Relaxed surfaces of Y2Lu2C3 (I-4)

Miller indices refer to the conventional cell with roughly a = 7.7 Å, c = 7.7 Å. A slab's termination, or an adsorbate's site, needn't be the most stable one. Unless it was free, the lattice is the bulk crystal's, which may come from another functional.

A (103) slab (30 C, 20 Lu and 20 Y atoms), relaxed in r2SCAN+rVV10 with the first 22 atoms held:
70
Lattice="7.7031 0 0 3.8515 12.1819 0 0 0 27.0825" pbc="T T F"
Y 4.235 4.193 11.431
Lu 9.987 10.258 11.465
C 3.852 1.833 11.593
C 1.901 4.882 11.558
Lu 5.419 9.635 11.673
Lu 7.375 4.415 12.113
C 2.902 8.264 12.53
Y 7.32 12.032 12.882
Y 5.413 6.884 13.347
C 7.703 2.444 13.423
C 9.654 11.558 13.397
Lu 0.328 0.082 13.56
Y 2.29 6.157 13.59
C 4.801 4.563 13.766
Lu 2.284 2.952 13.905
Y 8.086 9.069 13.871
C 7.703 6.709 14.033
C 5.752 9.757 13.998
Lu 5.419 2.329 14.113
Lu 3.523 9.291 14.553
C 2.902 0.957 14.97
Y 7.32 4.725 15.322
Y 7.426 2.14 8.029
Y 9.267 8.782 8.25
Lu 3.971 2.476 8.557
C 1.89 1.349 8.653
Y 5.947 8.387 8.693
C 8.18 6.759 8.834
C 5.82 0.526 8.895
C 3.905 4.671 9.035
Y 4.119 11.439 8.995
Lu 6.168 5.284 9.081
Lu 1.579 4.749 9.255
C 3.631 9.108 9.313
Lu 7.513 11.873 9.559
C 7.14 3.411 9.986
C 7.413 9.531 10.018
Y 3.474 7.032 10.444
Y 1.542 1.944 10.923
C 5.776 6.737 10.96
Lu 7.978 7.427 11.033
Y 6.153 1.322 11.118
C 7.682 10.172 11.286
C 4.504 11.801 11.339
C 1.893 4.136 15.846
Y 9.292 11.725 15.813
Lu 4.054 4.991 16.04
C 3.867 7.392 15.988
Y 6.164 11.072 16.038
C 8.44 9.494 16.174
Y 8.138 1.816 16.277
C 5.794 2.367 16.434
Lu 6.179 7.789 16.39
Lu 9.269 7.307 16.594
Lu 3.603 2.09 16.991
C 3.87 11.633 16.96
C 7.09 5.806 17.51
C 3.869 0.039 18.088
Y 3.72 9.527 18.081
Y 1.552 4.352 18.309
C 3.864 4.453 18.305
Y 6.111 3.835 18.433
Lu 8.057 9.906 18.433
C 5.992 8.77 18.474
Lu 6.253 0.641 18.56
C 8.177 2.175 18.618
C 9.57 7.757 18.809
Y 4.026 6.641 18.893
Lu 1.686 0.266 18.982
Lu 7.443 7.115 19.349

A (100) slab (18 C, 12 Lu and 12 Y atoms), relaxed in r2SCAN+rVV10 with the first 16 atoms held:
42
Lattice="7.7031 0 0 0 7.7172 0 0 0 27.5824" pbc="T T F"
C 6.754 4.855 11.84
C 4.801 0.997 11.89
Y 7.32 2.524 12.229
Lu 4.18 3.24 12.224
C 1.951 2.862 12.842
Y 1.562 5.193 13.408
Lu 2.284 0.618 13.463
C 0 0 13.791
C 3.852 5.788 13.791
Lu 5.419 0.618 14.12
Y 6.141 5.193 14.175
C 5.752 2.862 14.74
Y 0.383 2.524 15.353
Lu 3.523 3.24 15.359
C 2.902 0.997 15.692
C 0.949 4.855 15.742
Y 0.988 2.979 7.758
C 0.434 4.932 8.368
Lu 0.234 7.152 8.546
Y 5.426 1.43 9.549
Lu 6.097 4.635 9.536
C 5.969 6.889 9.503
C 0.096 1.99 9.674
C 3.793 3.417 9.933
Lu 1.661 4.656 10.263
Y 2.307 1.448 10.491
C 1.86 6.837 11.018
Y 4.233 6.477 11.397
Lu 7.295 7.076 11.556
Lu 0.408 7.076 16.027
Y 3.47 6.477 16.186
C 5.843 6.837 16.564
Y 5.396 1.448 17.091
Lu 6.042 4.656 17.319
C 3.911 3.417 17.649
C 7.607 1.99 17.908
Y 2.277 1.43 18.033
Lu 1.606 4.635 18.047
C 1.735 6.889 18.079
Lu 7.469 7.152 19.037
C 7.269 4.932 19.215
Y 6.716 2.979 19.824

A (130) slab (30 C, 20 Lu and 20 Y atoms), relaxed in r2SCAN+rVV10 with the first 23 atoms held:
70
Lattice="7.7172 0 0 -3.8586 12.1797 0 0 0 27.1068" pbc="T T F"
Y -1.335 5.729 11.446
Lu 0.618 11.807 11.488
C -0.997 3.321 11.603
C 0.997 6.389 11.636
Y -2.524 11.104 11.664
Lu 3.24 5.906 12.149
C 0 9.744 12.522
Lu 7.099 1.402 12.895
C 4.855 0.919 13.407
C 2.862 3.986 13.44
Y -2.524 8.383 13.379
Y 2.524 1.578 13.597
Lu 0.618 7.681 13.556
C -1.929 6.09 13.74
Lu 0.618 4.499 13.924
Y 2.524 10.601 13.882
C 2.862 8.193 14.039
Y 5.193 3.796 14.1
C -2.862 11.261 14.072
Lu -0.618 10.777 14.585
C 0 2.436 14.958
Lu 3.24 6.274 15.331
Y 5.193 1.075 15.815
Lu 3.197 3.626 8.176
Y 1.299 10.343 8.301
Y -1.146 4.059 8.489
C 1.029 2.941 8.682
C 2.513 8.348 8.786
Lu 4.545 9.868 8.841
Y 2.616 0.759 8.986
C 4.748 2.005 8.959
C -1.018 6.289 9.08
Lu 4.448 6.81 9.105
Y 1.318 6.292 9.174
C -0.823 10.58 9.335
Lu 6.917 1.267 9.62
C 3.583 4.886 10.042
C 3.073 11.092 10.084
Lu -0.653 8.575 10.464
Y 1.343 3.457 10.964
C 4.845 8.336 10.974
Lu 4.451 2.824 11.108
Y 2.514 8.926 11.113
C 2.324 1.161 11.312
C 2.922 11.795 11.341
C 1.043 5.66 15.886
Lu 0.556 0.425 16.024
Y -1.22 6.532 16.081
C -0.994 8.996 16.069
C 2.233 11.036 16.187
Y 2.466 3.343 16.3
Lu 4.43 9.361 16.406
C 4.833 3.834 16.511
Y 1.37 8.765 16.561
C 2.844 0.922 16.938
Lu -0.68 3.6 17.014
C 3.599 7.283 17.45
Lu -0.85 10.982 17.927
C 6.779 1.561 18.08
Lu 4.494 5.349 18.355
Y 1.347 5.846 18.356
C -0.987 5.93 18.397
Lu 4.406 2.205 18.528
C -3.014 10.241 18.533
Y 2.529 11.405 18.539
C 2.495 3.702 18.64
C 1.09 9.186 18.844
Y 1.262 1.712 19.03
Y -1.09 8.156 19
Lu 3.239 8.543 19.334

A (100) slab (30 C, 20 Lu and 20 Y atoms), relaxed in r2SCAN+rVV10 with the first 26 atoms held:
70
Lattice="7.7031 0 0 0 7.7172 0 0 0 35.2855" pbc="T T F"
Lu 5.419 0.618 14.12
Y 6.141 5.193 14.175
C 5.752 2.862 14.74
Y 0.383 2.524 15.353
Lu 3.523 3.24 15.359
C 2.902 0.997 15.692
C 0.949 4.855 15.742
Y 3.468 6.383 16.081
Lu 0.328 7.099 16.075
C 5.802 6.721 16.694
Y 5.413 1.335 17.259
Lu 6.136 4.477 17.314
C 0 1.929 17.643
C 3.852 3.859 17.643
Y 2.29 1.335 18.026
Lu 1.567 4.477 17.971
C 1.901 6.721 18.592
Y 4.235 6.383 19.205
Lu 7.375 7.099 19.21
C 6.754 4.855 19.543
C 4.801 0.997 19.594
Y 7.32 2.524 19.932
Lu 4.18 3.24 19.927
C 1.951 2.862 20.545
Y 1.562 5.193 21.111
Lu 2.284 0.618 21.166
Y 1.124 3.036 7.728
C 0.536 4.976 8.368
Lu 0.353 7.203 8.606
Y 5.519 1.456 9.482
Lu 6.161 4.671 9.477
C 6.047 6.913 9.506
C 0.195 1.994 9.587
C 3.873 3.453 9.879
Lu 1.757 4.679 10.251
Y 2.375 1.517 10.519
C 1.886 6.877 11.035
Y 4.285 6.556 11.358
Lu 7.299 7.059 11.587
C 5.047 1.07 11.858
C 6.69 4.789 11.855
Y 7.356 2.53 12.143
Lu 4.325 3.304 12.166
C 2 2.835 12.718
Y 1.614 5.176 13.391
Lu 2.256 0.569 13.489
C 3.86 5.908 13.754
C 0 0.035 13.855
C 0 0.035 21.431
C 3.843 5.908 21.532
Lu 5.448 0.569 21.797
Y 6.089 5.176 21.895
C 5.703 2.835 22.567
Y 0.347 2.53 23.143
Lu 3.378 3.304 23.12
C 2.656 1.07 23.428
C 1.013 4.789 23.431
Lu 0.404 7.059 23.699
Y 3.418 6.556 23.927
C 5.817 6.877 24.25
Y 5.328 1.517 24.766
Lu 5.946 4.679 25.035
C 3.83 3.453 25.406
C 7.508 1.994 25.698
Y 2.184 1.456 25.804
Lu 1.542 4.671 25.808
C 1.656 6.913 25.78
Lu 7.35 7.203 26.679
C 7.167 4.976 26.917
Y 6.579 3.036 27.557
